Relaxed structures: Fm-3m SrCl2(111) on R3m InGaZnO4(11-20)

7 cells of SrCl2(111) on 3 of InGaZnO4(11-20), with [1-21] along [1-10-1]; the film is strained by +3.6% and −3.1% in the plane and +0.1% along its normal. The learned potential PET-MAD placed the film on the substrate, for up to three pairs of terminations. DFT then relaxed up to 6 Å on each side of the interface, with the rest of the substrate held and the rest of the film rigid, and the same atoms of each slab alone.

The interface (70 Cl, 33 Ga, 33 In, 132 O, 35 Sr and 33 Zn atoms), relaxed in r2SCAN+rVV10:
336
Lattice="1.911 8.5737 0 -17.1989 0 0 0 0 50.4" pbc="T T F"
O -13.31 4.18 6.704
O -7.577 4.18 6.704
O -1.844 4.18 6.704
O -13.363 7.833 6.734
O -7.63 7.833 6.734
O -1.897 7.833 6.734
O -11.153 2.14 6.814
O -5.42 2.14 6.814
O 0.313 2.14 6.814
O -15.416 5.733 6.847
O -9.683 5.733 6.847
O -3.95 5.733 6.847
In -15.264 3.436 6.961
In -9.531 3.436 6.961
In -3.798 3.436 6.961
Ga -13.57 6.018 6.975
Ga -7.837 6.018 6.975
Ga -2.104 6.018 6.975
Zn -16.832 0.28 7.073
Zn -11.1 0.28 7.073
Zn -5.367 0.28 7.073
O -10.439 8.067 8.342
O -4.706 8.067 8.342
O 1.027 8.067 8.342
O -14.285 2 8.374
O -8.553 2 8.374
O -2.82 2 8.374
In -12.397 3.05 8.375
In -6.665 3.05 8.375
In -0.932 3.05 8.375
Zn -12.371 8.566 8.356
Zn -6.638 8.566 8.356
Zn -0.905 8.566 8.356
O -12.428 6.097 8.519
Ga -10.542 6.088 8.456
O -6.696 6.097 8.519
Ga -4.809 6.088 8.456
O -0.963 6.097 8.519
Ga 0.924 6.088 8.456
O -10.586 4.138 8.688
O -4.853 4.138 8.688
O 0.88 4.138 8.688
O -11.488 1.94 10.104
O -5.755 1.94 10.104
O -0.022 1.94 10.104
In -15.287 2.963 10.131
In -9.554 2.963 10.131
In -3.821 2.963 10.131
O -13.411 4.095 10.098
O -7.678 4.095 10.098
O -1.945 4.095 10.098
Ga -13.383 6.053 10.135
Ga -7.65 6.053 10.135
Ga -1.917 6.053 10.135
O -15.283 6.177 10.113
O -9.55 6.177 10.113
O -3.817 6.177 10.113
O -13.33 8.072 10.068
O -7.597 8.072 10.068
O -1.864 8.072 10.068
Zn -15.267 8.552 10.124
Zn -9.534 8.552 10.124
Zn -3.801 8.552 10.124
Zn -14.332 0.006 11.76
Zn -8.599 0.006 11.76
Zn -2.866 0.006 11.76
O -14.332 1.974 11.76
O -8.599 1.974 11.76
O -2.867 1.974 11.76
In -12.421 3.033 11.76
In -6.688 3.033 11.76
In -0.956 3.033 11.76
O -16.243 4.107 11.76
O -10.51 4.107 11.76
O -4.777 4.107 11.76
O -12.421 6.074 11.76
Ga -10.51 6.055 11.76
O -6.688 6.074 11.76
Ga -4.777 6.055 11.76
O -0.956 6.074 11.76
Ga 0.956 6.055 11.76
O -10.51 8.024 11.76
O -4.777 8.024 11.76
O 0.956 8.024 11.76
Zn -11.466 0.006 13.415
Zn -5.733 0.006 13.415
Zn 0 0.006 13.415
O -11.466 1.974 13.415
O -5.733 1.974 13.415
O 0 1.974 13.415
In -15.288 3.033 13.415
In -9.555 3.033 13.415
In -3.822 3.033 13.415
O -13.377 4.107 13.415
O -7.644 4.107 13.415
O -1.911 4.107 13.415
O -15.288 6.074 13.415
Ga -13.377 6.055 13.415
O -9.555 6.074 13.415
Ga -7.644 6.055 13.415
O -3.822 6.074 13.415
Ga -1.911 6.055 13.415
O -13.377 8.024 13.415
O -7.644 8.024 13.415
O -1.911 8.024 13.415
Zn -14.332 0.006 15.07
Zn -8.599 0.006 15.07
Zn -2.866 0.006 15.07
O -14.332 1.974 15.07
O -8.599 1.974 15.07
O -2.867 1.974 15.07
In -12.421 3.033 15.07
In -6.688 3.033 15.07
In -0.956 3.033 15.07
O -16.243 4.107 15.07
O -10.51 4.107 15.07
O -4.777 4.107 15.07
O -12.421 6.074 15.07
Ga -10.51 6.055 15.07
O -6.688 6.074 15.07
Ga -4.777 6.055 15.07
O -0.956 6.074 15.07
Ga 0.956 6.055 15.07
O -10.51 8.024 15.07
O -4.777 8.024 15.07
O 0.956 8.024 15.07
Zn -11.466 0.006 16.725
Zn -5.733 0.006 16.725
Zn 0 0.006 16.725
O -11.466 1.974 16.725
O -5.733 1.974 16.725
O 0 1.974 16.725
In -15.288 3.033 16.725
In -9.555 3.033 16.725
In -3.822 3.033 16.725
O -13.377 4.107 16.725
O -7.644 4.107 16.725
O -1.911 4.107 16.725
O -15.288 6.074 16.725
Ga -13.377 6.055 16.725
O -9.555 6.074 16.725
Ga -7.644 6.055 16.725
O -3.822 6.074 16.725
Ga -1.911 6.055 16.725
O -13.377 8.024 16.725
O -7.644 8.024 16.725
O -1.911 8.024 16.725
Zn -14.332 0.006 18.38
Zn -8.599 0.006 18.38
Zn -2.866 0.006 18.38
O -14.332 1.974 18.38
O -8.599 1.974 18.38
O -2.867 1.974 18.38
In -12.421 3.033 18.38
In -6.688 3.033 18.38
In -0.956 3.033 18.38
O -16.243 4.107 18.38
O -10.51 4.107 18.38
O -4.777 4.107 18.38
O -12.421 6.074 18.38
Ga -10.51 6.055 18.38
O -6.688 6.074 18.38
Ga -4.777 6.055 18.38
O -0.956 6.074 18.38
Ga 0.956 6.055 18.38
O -10.51 8.024 18.38
O -4.777 8.024 18.38
O 0.956 8.024 18.38
O -11.471 1.943 20.034
O -0.027 1.922 19.994
O -5.758 1.954 20.038
In -15.295 2.943 19.985
In -9.546 2.973 20.008
In -3.824 2.984 20.01
O -1.953 4.107 20.008
Ga -13.377 6.043 20.045
Ga -7.638 6.07 20.01
Ga -1.92 6.068 20.012
O -15.27 6.173 20.021
O -9.541 6.169 20.007
O -3.826 6.166 20.049
O -1.891 8.059 20.033
Zn -15.268 8.538 20.017
Zn -9.539 8.562 20.007
Zn -3.818 8.552 20.047
O -13.398 4.09 20.055
O -7.667 4.107 20.067
O -13.315 8.041 20.099
O -7.604 8.08 20.097
O -10.602 4.142 21.443
O 0.892 4.127 21.407
O -4.819 4.159 21.523
Ga -10.565 6.106 21.632
O -6.663 6.129 21.623
O -0.942 6.09 21.616
Zn -2.881 0.018 21.741
O -14.272 1.957 21.733
O -2.88 2.005 21.748
In -12.389 3.014 21.725
In -6.637 3.036 21.731
In -0.975 3.059 21.684
O -12.467 6.065 21.732
Ga 0.937 6.052 21.68
O -10.467 8.074 21.747
Zn -8.582 0.02 21.826
O -8.566 2.039 21.822
Ga -4.752 6.106 21.757
O 0.985 8.014 21.776
O -4.77 8.068 21.776
Zn -12.408 8.531 21.839
Zn -16.874 0.198 23.01
Zn -11.215 0.251 23.137
O 0.281 2.054 23.076
In -15.295 3.334 23.094
O -9.577 5.76 23.139
Ga -7.752 6.018 23.129
In -3.793 3.393 23.221
In -9.49 3.532 23.167
Ga -2.001 6.041 23.221
O -2.038 7.92 23.228
Zn -5.616 0.229 23.275
O -1.832 4.151 23.321
O -15.386 5.618 23.293
O -11.102 2.191 23.385
O -5.57 2.163 23.399
O -3.899 5.778 23.418
Ga -13.551 5.939 23.359
O -13.293 3.996 23.485
O -7.436 4.196 23.488
O -13.412 7.814 23.511
O -7.693 7.817 23.558
Cl -12.614 0.17 25.058
Cl -5.12 8.421 25.196
Cl -0.786 6.402 25.334
Sr -6.856 2.763 25.588
Sr -11.945 2.998 25.603
Cl -9.435 4.342 25.737
Cl -3.964 3.228 25.783
Cl -13.372 5.66 25.849
Cl -16.664 1.983 25.899
Sr -3.553 6.206 26.391
Sr -8.336 7.358 26.379
Sr -12.973 8.402 26.719
Sr -2.086 1.255 26.811
Sr -16.066 4.739 26.758
Cl -6.292 5.384 26.952
Cl -9.75 1.433 27.101
Cl -4.584 0.172 27.558
Cl -14.001 2.636 27.555
Cl 1.523 7.588 27.58
Cl -1.525 4.055 27.688
Cl -10.806 6.756 27.715
Cl -6.759 2.483 29.349
Cl -3.57 6.085 29.451
Cl -7.983 7.327 29.465
Cl -14.762 0.026 29.628
Cl -11.37 3.66 29.59
Cl -15.98 4.866 29.621
Cl -2.068 1.249 29.672
Sr -4.752 0.4 30.565
Sr -9.393 1.624 30.565
Sr -14.034 2.849 30.565
Sr -1.476 4.074 30.565
Sr -6.117 5.299 30.565
Sr -10.758 6.524 30.565
Sr -15.399 7.748 30.565
Cl -12.054 0.79 31.576
Cl -16.695 2.015 31.576
Cl -4.138 3.239 31.576
Cl -8.778 4.464 31.576
Cl -13.419 5.689 31.576
Cl -0.862 6.914 31.576
Cl -5.502 8.139 31.576
Cl -4.729 0.417 33.576
Cl -9.37 1.642 33.576
Cl -14.011 2.867 33.576
Cl -1.453 4.092 33.576
Cl -6.094 5.317 33.576
Cl -10.735 6.541 33.576
Cl -15.376 7.766 33.576
Sr -12.032 0.808 34.588
Sr -16.673 2.033 34.588
Sr -4.115 3.257 34.588
Sr -8.756 4.482 34.588
Sr -13.397 5.707 34.588
Sr -0.839 6.932 34.588
Sr -5.48 8.157 34.588
Cl -2.135 1.198 35.6
Cl -6.776 2.423 35.6
Cl -11.418 3.648 35.6
Cl -16.058 4.872 35.6
Cl -3.501 6.097 35.6
Cl -8.142 7.322 35.6
Cl -12.782 8.547 35.6
Cl -12.009 0.826 37.599
Cl -16.65 2.05 37.599
Cl -4.092 3.275 37.599
Cl -8.733 4.5 37.599
Cl -13.374 5.725 37.599
Cl -0.816 6.95 37.599
Cl -5.457 8.175 37.599
Sr -2.113 1.216 38.612
Sr -6.754 2.441 38.612
Sr -11.395 3.666 38.612
Sr -16.036 4.891 38.612
Sr -3.478 6.115 38.612
Sr -8.119 7.34 38.612
Sr -12.76 8.565 38.612
Cl -4.764 0.394 39.613
Cl -9.405 1.619 39.613
Cl -14.046 2.844 39.613
Cl -1.488 4.068 39.613
Cl -6.129 5.293 39.613
Cl -10.77 6.518 39.613
Cl -15.411 7.743 39.613
Cl -14.579 0.066 41.603
Cl -2.021 1.29 41.603
Cl -6.662 2.515 41.603
Cl -11.303 3.74 41.603
Cl -15.944 4.965 41.603
Cl -3.386 6.19 41.603
Cl -8.027 7.415 41.603
Sr -4.681 0.46 42.604
Sr -9.322 1.685 42.604
Sr -13.963 2.909 42.604
Sr -1.405 4.134 42.604
Sr -6.046 5.359 42.604
Sr -10.687 6.584 42.604
Sr -15.328 7.809 42.604
Cl -11.95 0.89 43.708
Cl -16.591 2.115 43.708
Cl -4.033 3.34 43.708
Cl -8.674 4.565 43.708
Cl -13.315 5.79 43.708
Cl -0.757 7.014 43.708
Cl -5.398 8.239 43.708

The strained slab of Fm-3m SrCl2(111) alone (70 Cl and 35 Sr atoms), relaxed in r2SCAN+rVV10:
105
Lattice="1.911 8.5737 0 -17.1989 0 0 0 0 32" pbc="T T F"
Cl -12.105 0.708 6.887
Cl -16.748 1.937 6.883
Cl -4.19 3.157 6.884
Cl -8.832 4.386 6.883
Cl -13.468 5.616 6.885
Cl -0.914 6.841 6.878
Cl -5.558 8.063 6.88
Sr -2.186 1.156 7.988
Sr -6.825 2.374 7.99
Sr -11.466 3.602 7.992
Sr -16.106 4.828 7.99
Sr -3.547 6.055 7.989
Sr -8.19 7.274 7.99
Sr -12.832 8.496 7.99
Cl -4.847 0.309 8.989
Cl -9.489 1.535 8.988
Cl -14.129 2.761 8.984
Cl -1.571 3.99 8.985
Cl -6.208 5.208 8.987
Cl -10.85 6.432 8.989
Cl 1.706 7.66 8.991
Cl -2.104 1.214 10.974
Cl -6.743 2.436 10.976
Cl -11.385 3.663 10.978
Cl -16.026 4.885 10.975
Cl -3.468 6.111 10.976
Cl -8.109 7.336 10.976
Cl -12.75 8.561 10.973
Sr -4.752 0.395 11.978
Sr -9.393 1.62 11.978
Sr -14.034 2.844 11.978
Sr -1.476 4.069 11.978
Sr -6.117 5.294 11.978
Sr -10.758 6.519 11.978
Sr -15.399 7.744 11.978
Cl -12.055 0.785 12.99
Cl -16.696 2.01 12.99
Cl -4.138 3.235 12.99
Cl -8.779 4.459 12.99
Cl -13.42 5.684 12.99
Cl -0.862 6.909 12.99
Cl -5.503 8.134 12.99
Cl -4.729 0.413 14.989
Cl -9.37 1.637 14.989
Cl -14.011 2.862 14.989
Cl -1.454 4.087 14.989
Cl -6.095 5.312 14.989
Cl -10.735 6.537 14.989
Cl -15.376 7.761 14.989
Sr -12.032 0.803 16.001
Sr -16.673 2.028 16.001
Sr -4.115 3.253 16.001
Sr -8.756 4.478 16.001
Sr -13.397 5.702 16.001
Sr -0.839 6.927 16.001
Sr -5.48 8.152 16.001
Cl -2.136 1.193 17.013
Cl -6.777 2.418 17.013
Cl -11.418 3.643 17.013
Cl -16.059 4.868 17.013
Cl -3.501 6.093 17.013
Cl -8.142 7.317 17.013
Cl -12.783 8.542 17.013
Cl -12.009 0.821 19.013
Cl -16.65 2.046 19.013
Cl -4.093 3.27 19.013
Cl -8.733 4.495 19.013
Cl -13.374 5.72 19.013
Cl -0.816 6.945 19.013
Cl -5.457 8.17 19.013
Sr -2.113 1.211 20.025
Sr -6.754 2.436 20.025
Sr -11.395 3.661 20.025
Sr -16.036 4.886 20.025
Sr -3.478 6.111 20.025
Sr -8.119 7.335 20.025
Sr -12.76 8.56 20.025
Cl -4.764 0.389 21.027
Cl -9.405 1.614 21.027
Cl -14.046 2.839 21.027
Cl -1.488 4.064 21.027
Cl -6.129 5.288 21.027
Cl -10.77 6.513 21.027
Cl -15.411 7.738 21.027
Cl -14.579 0.061 23.017
Cl -2.021 1.286 23.017
Cl -6.662 2.511 23.017
Cl -11.303 3.735 23.017
Cl -15.944 4.96 23.017
Cl -3.386 6.185 23.017
Cl -8.027 7.41 23.017
Sr -4.681 0.455 24.017
Sr -9.322 1.68 24.017
Sr -13.963 2.905 24.017
Sr -1.405 4.13 24.017
Sr -6.046 5.354 24.017
Sr -10.687 6.579 24.017
Sr -15.328 7.804 24.017
Cl -11.95 0.886 25.122
Cl -16.591 2.11 25.122
Cl -4.033 3.335 25.122
Cl -8.674 4.56 25.122
Cl -13.315 5.785 25.122
Cl -0.757 7.01 25.122
Cl -5.398 8.235 25.122
